Relaxed structures: P63/mmc InGaO3(11-20) on Ima2 Sr2In2O5(100)

1 cell of InGaO3(11-20) on 2 of Sr2In2O5(100), with [1-100] along [001]; the film is strained by +1.1% and +0.8% in the plane and −0.7% along its normal. The learned potential PET-MAD placed the film on the substrate, for up to three pairs of terminations. DFT then relaxed up to 6 Å on each side of the interface, with the rest of the substrate held and the rest of the film rigid, and the same atoms of each slab alone.

The interface (22 Ga, 46 In, 126 O and 24 Sr atoms), relaxed in r2SCAN+rVV10:
218
Lattice="5.8194 0 0 0 12.1175 0 0 0 56" pbc="T T F"
O 2.901 3.75 7.246
O 2.901 9.808 7.246
In 2.843 5.621 7.581
In 2.843 11.68 7.581
O 2.644 0.558 9.265
O 2.644 6.617 9.265
O 5.486 2.569 9.457
O 5.486 8.628 9.457
Sr 3.045 2.961 9.64
Sr 3.045 9.02 9.64
Sr 0.003 0.275 9.937
Sr 0.003 6.334 9.937
O 1.442 4.578 11.267
O 4.338 4.659 11.279
O 1.442 10.637 11.267
O 4.338 10.718 11.279
In 5.775 3.071 11.468
In 5.775 9.13 11.468
In 2.863 0.038 11.612
In 2.863 6.096 11.612
O 1.397 1.531 11.816
O 1.397 7.59 11.816
O 4.327 1.492 11.897
O 4.327 7.551 11.897
Sr 2.935 3.174 13.233
Sr 0.026 5.915 13.233
Sr 2.935 9.232 13.233
Sr 0.026 11.973 13.233
O 5.522 3.508 13.727
O 2.612 5.58 13.727
O 5.522 9.567 13.727
O 2.612 11.639 13.727
In 3.099 0.377 15.498
O 5.189 0.711 15.498
O 2.279 2.318 15.498
In 0.189 2.652 15.498
In 3.099 6.436 15.498
O 5.189 6.77 15.498
O 2.279 8.377 15.498
In 0.189 8.711 15.498
O 5.522 3.508 17.27
O 2.612 5.58 17.27
O 5.522 9.567 17.27
O 2.612 11.639 17.27
Sr 2.935 3.174 17.764
Sr 0.026 5.915 17.764
Sr 2.935 9.232 17.764
Sr 0.026 11.973 17.764
O 4.338 1.479 19.194
O 1.429 1.55 19.194
O 4.338 7.538 19.194
O 1.429 7.609 19.194
In 2.86 0 19.461
In 5.77 3.029 19.461
In 2.86 6.059 19.461
In 5.77 9.088 19.461
O 1.429 4.509 19.729
O 4.338 4.579 19.729
O 1.429 10.568 19.729
O 4.338 10.638 19.729
Sr 0.026 0.144 21.159
Sr 2.935 2.885 21.159
Sr 0.026 6.203 21.159
Sr 2.935 8.944 21.159
O 2.612 0.479 21.653
O 5.522 2.551 21.653
O 2.612 6.537 21.653
O 5.522 8.61 21.653
In 0.189 3.407 23.425
O 2.279 3.741 23.425
O 5.189 5.347 23.425
In 3.099 5.682 23.425
In 0.189 9.465 23.425
O 2.279 9.8 23.425
O 5.189 11.406 23.425
In 3.099 11.74 23.425
O 2.612 0.479 25.196
O 5.522 2.551 25.196
O 2.612 6.537 25.196
O 5.522 8.61 25.196
Sr 3.015 8.916 25.636
Sr 5.582 0.172 25.709
Sr 2.776 2.836 25.72
Sr 0.072 6.243 25.697
O 1.341 10.539 26.325
O 4.292 4.594 26.847
In 0.085 9.234 27.285
In 2.555 11.936 27.315
In 5.591 3.069 27.369
O 1.363 4.561 27.406
In 2.942 6.053 27.385
O 4.24 10.601 27.366
O 1.132 1.444 27.595
O 3.961 1.539 27.686
O 4.558 7.561 27.707
O 1.55 7.659 27.663
O 1.357 10.738 28.993
Sr 2.56 3.09 29.194
Sr 0.071 5.986 29.211
Sr 5.407 0.504 29.334
Sr 3.091 8.743 29.271
O 5.532 3.298 29.594
O 3.383 5.612 29.566
O 4.038 10.744 30.479
O 1.816 1.26 30.723
In 2.025 11.285 30.814
O 1.603 7.489 30.867
In 2.783 5.813 31.496
In 5.219 3.519 31.619
O 3.104 3.561 31.831
O 0.79 5.066 31.967
O 0.742 9.963 32.131
O 4.743 1.454 32.204
O 4.567 7.679 32.211
Ga 0.55 8.048 32.211
Ga 2.773 1.674 32.263
In 4.633 10.877 32.416
O 2.757 11.88 32.721
O 3.276 5.769 33.661
Ga 3.554 7.699 33.817
O 1.551 7.869 33.835
Ga 5.554 1.586 33.933
O 1.679 1.927 33.86
O 5.407 3.517 33.89
In 1.551 4.423 33.872
O 3.647 9.642 33.926
In 1.674 10.583 34
O 5.662 11.793 34.039
In 4.485 4.749 35.423
O 0.631 5.695 35.444
Ga 2.598 1.647 35.54
O 4.495 1.579 35.541
O 4.503 7.571 35.495
Ga 0.622 7.651 35.504
O 2.637 3.635 35.557
O 0.584 9.62 35.584
In 4.517 10.758 35.579
O 2.573 11.797 35.568
O 1.579 1.636 37.164
Ga 5.47 1.636 37.164
O 5.48 3.615 37.165
In 1.597 4.666 37.164
O 3.531 5.716 37.164
O 1.616 7.694 37.164
Ga 3.544 7.695 37.164
O 3.533 9.674 37.164
In 1.598 10.724 37.163
O 5.483 11.775 37.163
Ga 2.561 1.636 38.813
O 4.488 1.636 38.814
O 2.571 3.615 38.815
In 4.506 4.666 38.814
O 0.621 5.716 38.813
Ga 0.634 7.695 38.814
O 4.525 7.694 38.814
O 0.624 9.674 38.813
In 4.507 10.724 38.813
O 2.573 11.775 38.812
O 1.579 1.636 40.463
Ga 5.47 1.636 40.463
O 5.48 3.615 40.464
In 1.597 4.666 40.464
O 3.531 5.716 40.463
O 1.616 7.694 40.464
Ga 3.544 7.695 40.464
O 3.533 9.674 40.463
In 1.598 10.724 40.462
O 5.483 11.775 40.462
Ga 2.561 1.636 42.113
O 4.488 1.636 42.113
O 2.571 3.615 42.114
In 4.506 4.666 42.113
O 0.621 5.716 42.113
Ga 0.634 7.695 42.114
O 4.525 7.694 42.114
O 0.624 9.674 42.113
In 4.507 10.724 42.112
O 2.573 11.775 42.112
O 1.579 1.636 43.763
Ga 5.47 1.636 43.763
O 5.48 3.615 43.764
In 1.597 4.666 43.763
O 3.531 5.716 43.762
O 1.616 7.694 43.763
Ga 3.544 7.695 43.763
O 3.533 9.674 43.762
In 1.598 10.724 43.762
O 5.483 11.775 43.761
Ga 2.608 1.646 45.371
O 4.54 1.569 45.429
O 2.615 3.612 45.434
In 4.52 4.718 45.385
O 0.632 5.734 45.385
O 4.474 7.625 45.43
Ga 0.588 7.705 45.372
O 0.582 9.67 45.434
In 4.494 10.777 45.384
O 2.563 11.791 45.384
O 5.635 3.599 46.876
O 3.381 9.658 46.876
O 1.682 1.533 47.04
O 1.512 7.59 47.042
Ga 5.601 1.605 47.052
O 3.515 5.679 47.139
Ga 3.414 7.664 47.052
O 5.5 11.737 47.136
In 1.6 4.721 47.165
In 1.595 10.778 47.163
Ga 2.924 1.586 48.483
Ga 0.272 7.645 48.485
In 4.527 4.3 48.557
In 4.488 10.36 48.555
O 4.733 1.966 48.66
O 0.301 5.744 48.702
O 4.282 8.023 48.662
O 2.896 11.803 48.701
O 2.593 3.478 48.764
O 0.603 9.537 48.759

The strained slab of P63/mmc InGaO3(11-20) alone (22 Ga, 22 In and 66 O atoms), relaxed in r2SCAN+rVV10:
110
Lattice="5.8194 0 0 0 12.1175 0 0 0 30.24" pbc="T T F"
O 2.597 3.483 6.84
O 0.595 9.541 6.84
O 4.727 1.959 6.927
O 0.305 5.754 6.872
O 4.286 8.017 6.927
O 2.888 11.814 6.872
In 4.529 4.314 7.034
In 4.483 10.373 7.034
Ga 2.922 1.594 7.1
Ga 0.272 7.653 7.101
In 1.6 4.739 8.424
O 3.524 5.685 8.447
In 1.592 10.797 8.423
O 5.489 11.744 8.447
O 1.678 1.52 8.539
Ga 5.599 1.611 8.531
O 1.516 7.578 8.54
Ga 3.414 7.67 8.531
O 5.635 3.603 8.701
O 3.377 9.662 8.7
O 2.608 3.608 10.146
O 0.584 9.666 10.146
Ga 2.604 1.649 10.21
O 4.538 1.576 10.153
In 4.518 4.715 10.201
O 0.629 5.74 10.201
O 4.474 7.635 10.153
Ga 0.589 7.707 10.21
In 4.494 10.774 10.2
O 2.563 11.799 10.2
O 1.578 1.638 11.82
Ga 5.469 1.638 11.82
O 5.479 3.617 11.821
In 1.596 4.668 11.821
O 3.53 5.718 11.82
O 1.615 7.696 11.821
Ga 3.543 7.697 11.821
O 3.532 9.676 11.82
In 1.597 10.726 11.819
O 5.482 11.777 11.819
Ga 2.56 1.638 13.47
O 4.487 1.638 13.47
O 2.57 3.617 13.471
In 4.506 4.668 13.47
O 0.62 5.718 13.47
Ga 0.633 7.697 13.47
O 4.524 7.696 13.471
O 0.623 9.676 13.47
In 4.506 10.726 13.469
O 2.572 11.777 13.469
O 1.578 1.638 15.12
Ga 5.469 1.638 15.119
O 5.479 3.617 15.12
In 1.596 4.668 15.12
O 3.53 5.718 15.119
O 1.615 7.696 15.12
Ga 3.543 7.697 15.12
O 3.532 9.676 15.119
In 1.597 10.726 15.119
O 5.482 11.777 15.118
Ga 2.56 1.638 16.769
O 4.487 1.638 16.769
O 2.57 3.617 16.77
In 4.506 4.668 16.77
O 0.62 5.718 16.769
Ga 0.633 7.697 16.77
O 4.524 7.696 16.77
O 0.623 9.676 16.769
In 4.506 10.726 16.768
O 2.572 11.777 16.768
O 1.578 1.638 18.419
Ga 5.469 1.638 18.419
O 5.479 3.617 18.42
In 1.596 4.668 18.419
O 3.53 5.718 18.419
O 1.615 7.696 18.42
Ga 3.543 7.697 18.42
O 3.532 9.676 18.419
In 1.597 10.726 18.418
O 5.482 11.777 18.418
Ga 2.607 1.648 20.027
In 4.519 4.72 20.041
O 0.631 5.736 20.041
Ga 0.587 7.708 20.028
In 4.493 10.779 20.04
O 2.563 11.793 20.04
O 4.539 1.571 20.086
O 2.614 3.614 20.09
O 4.473 7.627 20.086
O 0.581 9.672 20.09
O 5.634 3.601 21.533
O 3.38 9.66 21.532
O 1.681 1.535 21.697
Ga 5.6 1.607 21.708
O 1.512 7.592 21.698
Ga 3.413 7.666 21.709
In 1.599 4.723 21.821
O 3.514 5.681 21.795
In 1.594 10.78 21.819
O 5.499 11.739 21.792
Ga 2.923 1.588 23.14
Ga 0.272 7.647 23.142
In 4.526 4.302 23.213
In 4.487 10.362 23.211
O 4.732 1.967 23.316
O 4.281 8.025 23.318
O 2.592 3.48 23.421
O 0.3 5.746 23.359
O 0.602 9.539 23.416
O 2.895 11.805 23.358
